Relaxed structures from a DFT study of Co on Ru's site in Ru (P63/mmc)

They can include metastable forms and reference structures, such as a clean host or a free molecule. Learned potentials proposed many of the starting structures, and made any amorphous part.

A periodic cell (CoRu215, net moment 1.4 μB), relaxed in r2SCAN:
216
Lattice="12.1703 -7.0265 0 0 -14.0531 0 0 0 -17.0541" pbc="T T T"
Ru 9.478 -19.517 -15.988
Ru 8.112 -17.175 -15.988
Ru 10.823 -17.187 -15.988
Ru 1.345 -14.824 -15.988
Ru 4.057 -14.834 -15.988
Ru 6.761 -14.833 -15.988
Ru 9.471 -14.844 -15.988
Co 0 -12.492 -15.988
Ru 2.692 -12.49 -15.988
Ru 5.397 -12.491 -15.988
Ru 8.114 -12.492 -15.988
Ru 10.818 -12.492 -15.988
Ru 1.347 -10.161 -15.988
Ru 4.058 -10.149 -15.988
Ru 6.762 -10.15 -15.988
Ru 9.472 -10.14 -15.988
Ru 0 -7.807 -15.988
Ru 2.699 -7.818 -15.988
Ru 5.409 -7.807 -15.988
Ru 8.113 -7.807 -15.988
Ru 10.825 -7.797 -15.988
Ru 1.353 -5.466 -15.988
Ru 4.057 -5.465 -15.988
Ru 6.773 -5.464 -15.988
Ru 0 -3.124 -15.988
Ru 2.698 -3.113 -15.988
Ru 5.408 -3.123 -15.988
Ru 10.834 -20.29 -13.863
Ru 9.466 -17.957 -13.859
Ru 2.705 -15.613 -13.858
Ru 5.41 -15.615 -13.857
Ru 8.114 -15.615 -13.856
Ru 10.82 -15.615 -13.858
Ru 1.336 -13.263 -13.863
Ru 4.055 -13.273 -13.858
Ru 6.759 -13.271 -13.858
Ru 9.466 -13.275 -13.858
Ru 0 -10.949 -13.863
Ru 2.704 -10.93 -13.859
Ru 5.409 -10.93 -13.856
Ru 8.116 -10.928 -13.858
Ru 10.818 -10.93 -13.856
Ru 1.351 -8.589 -13.858
Ru 4.056 -8.588 -13.856
Ru 6.761 -8.588 -13.857
Ru 9.466 -8.586 -13.858
Ru 0 -6.245 -13.857
Ru 2.704 -6.249 -13.858
Ru 5.412 -6.244 -13.858
Ru 8.115 -6.247 -13.858
Ru 1.352 -3.903 -13.856
Ru 4.054 -3.902 -13.858
Ru 6.762 -3.904 -13.856
Ru 0 -1.561 -13.859
Ru 8.114 -17.177 -11.727
Ru 10.821 -17.177 -11.728
Ru 1.353 -14.831 -11.728
Ru 4.056 -14.834 -11.727
Ru 6.761 -14.833 -11.725
Ru 9.466 -14.835 -11.726
Ru 0 -12.492 -11.728
Ru 2.703 -12.494 -11.728
Ru 5.408 -12.492 -11.726
Ru 8.114 -12.492 -11.726
Ru 10.818 -12.492 -11.725
Ru 1.35 -10.15 -11.728
Ru 4.056 -10.15 -11.727
Ru 6.762 -10.15 -11.725
Ru 9.466 -10.148 -11.726
Ru 0 -7.808 -11.727
Ru 2.704 -7.808 -11.726
Ru 5.409 -7.807 -11.725
Ru 8.114 -7.807 -11.727
Ru 10.817 -7.805 -11.728
Ru 1.353 -5.465 -11.725
Ru 4.057 -5.465 -11.726
Ru 6.762 -5.465 -11.726
Ru 9.468 -5.467 -11.728
Ru 0 -3.122 -11.727
Ru 2.704 -3.122 -11.726
Ru 5.409 -3.123 -11.725
Ru 9.467 -17.957 -9.598
Ru 5.409 -15.614 -9.593
Ru 8.114 -15.615 -9.593
Ru 10.818 -15.615 -9.594
Ru 1.352 -13.272 -9.595
Ru 4.056 -13.272 -9.594
Ru 6.761 -13.273 -9.593
Ru 9.466 -13.272 -9.593
Ru 0 -10.93 -9.595
Ru 2.704 -10.931 -9.598
Ru 5.408 -10.93 -9.593
Ru 8.113 -10.93 -9.593
Ru 10.818 -10.93 -9.593
Ru 1.352 -8.589 -9.594
Ru 4.056 -8.588 -9.593
Ru 6.762 -8.588 -9.593
Ru 9.467 -8.588 -9.594
Ru 0 -6.246 -9.593
Ru 2.704 -6.246 -9.593
Ru 5.409 -6.246 -9.593
Ru 8.114 -6.245 -9.594
Ru 10.818 -6.246 -9.595
Ru 1.352 -3.903 -9.593
Ru 4.057 -3.903 -9.593
Ru 6.762 -3.904 -9.593
Ru 0 -1.56 -9.598
Ru 2.704 -1.561 -9.594
Ru 8.115 -17.177 -7.461
Ru 10.819 -17.177 -7.461
Ru 4.057 -14.834 -7.461
Ru 6.761 -14.834 -7.461
Ru 9.466 -14.834 -7.461
Ru 0 -12.492 -7.461
Ru 2.704 -12.492 -7.461
Ru 5.408 -12.492 -7.461
Ru 8.114 -12.492 -7.461
Ru 10.818 -12.491 -7.461
Ru 1.352 -10.15 -7.461
Ru 4.055 -10.15 -7.461
Ru 6.761 -10.149 -7.461
Ru 9.466 -10.149 -7.461
Ru 0 -7.807 -7.461
Ru 2.704 -7.808 -7.461
Ru 5.409 -7.808 -7.461
Ru 8.114 -7.807 -7.461
Ru 10.818 -7.806 -7.461
Ru 1.352 -5.465 -7.461
Ru 4.057 -5.465 -7.461
Ru 6.762 -5.465 -7.461
Ru 9.467 -5.465 -7.461
Ru 0 -3.121 -7.461
Ru 2.704 -3.122 -7.461
Ru 5.409 -3.123 -7.461
Ru 1.352 -0.78 -7.461
Ru 9.467 -17.957 -5.325
Ru 5.409 -15.614 -5.329
Ru 8.114 -15.615 -5.329
Ru 10.818 -15.615 -5.329
Ru 1.352 -13.272 -5.328
Ru 4.056 -13.272 -5.329
Ru 6.761 -13.273 -5.329
Ru 9.466 -13.272 -5.329
Ru 0 -10.93 -5.328
Ru 2.704 -10.931 -5.325
Ru 5.408 -10.93 -5.329
Ru 8.113 -10.93 -5.329
Ru 10.818 -10.93 -5.329
Ru 1.352 -8.589 -5.329
Ru 4.056 -8.588 -5.329
Ru 6.762 -8.588 -5.329
Ru 9.467 -8.588 -5.329
Ru 0 -6.246 -5.329
Ru 2.704 -6.246 -5.329
Ru 5.409 -6.246 -5.329
Ru 8.114 -6.245 -5.329
Ru 10.818 -6.246 -5.328
Ru 1.352 -3.903 -5.329
Ru 4.057 -3.903 -5.329
Ru 6.762 -3.904 -5.329
Ru 0 -1.56 -5.325
Ru 2.704 -1.561 -5.329
Ru 8.114 -17.177 -3.196
Ru 10.821 -17.177 -3.194
Ru 1.353 -14.831 -3.194
Ru 4.056 -14.834 -3.195
Ru 6.761 -14.833 -3.197
Ru 9.466 -14.835 -3.197
Ru 0 -12.492 -3.194
Ru 2.703 -12.494 -3.194
Ru 5.408 -12.492 -3.197
Ru 8.114 -12.492 -3.196
Ru 10.818 -12.492 -3.197
Ru 1.35 -10.15 -3.194
Ru 4.056 -10.15 -3.196
Ru 6.762 -10.15 -3.197
Ru 9.466 -10.148 -3.197
Ru 0 -7.808 -3.195
Ru 2.704 -7.808 -3.197
Ru 5.409 -7.807 -3.197
Ru 8.114 -7.807 -3.195
Ru 10.817 -7.805 -3.194
Ru 1.353 -5.465 -3.197
Ru 4.057 -5.465 -3.196
Ru 6.762 -5.465 -3.197
Ru 9.468 -5.467 -3.194
Ru 0 -3.122 -3.196
Ru 2.704 -3.122 -3.197
Ru 5.409 -3.123 -3.197
Ru 10.834 -20.29 -1.06
Ru 9.466 -17.957 -1.063
Ru 2.705 -15.613 -1.064
Ru 5.41 -15.615 -1.066
Ru 8.114 -15.615 -1.066
Ru 10.82 -15.615 -1.064
Ru 1.336 -13.263 -1.06
Ru 4.055 -13.273 -1.064
Ru 6.759 -13.271 -1.064
Ru 9.466 -13.275 -1.064
Ru 0 -10.949 -1.06
Ru 2.704 -10.93 -1.063
Ru 5.409 -10.93 -1.066
Ru 8.116 -10.928 -1.064
Ru 10.818 -10.93 -1.066
Ru 1.351 -8.589 -1.064
Ru 4.056 -8.588 -1.066
Ru 6.761 -8.588 -1.066
Ru 9.466 -8.586 -1.064
Ru 0 -6.245 -1.066
Ru 2.704 -6.249 -1.064
Ru 5.412 -6.244 -1.064
Ru 8.115 -6.247 -1.064
Ru 1.352 -3.903 -1.066
Ru 4.054 -3.902 -1.064
Ru 6.762 -3.904 -1.066
Ru 0 -1.561 -1.063
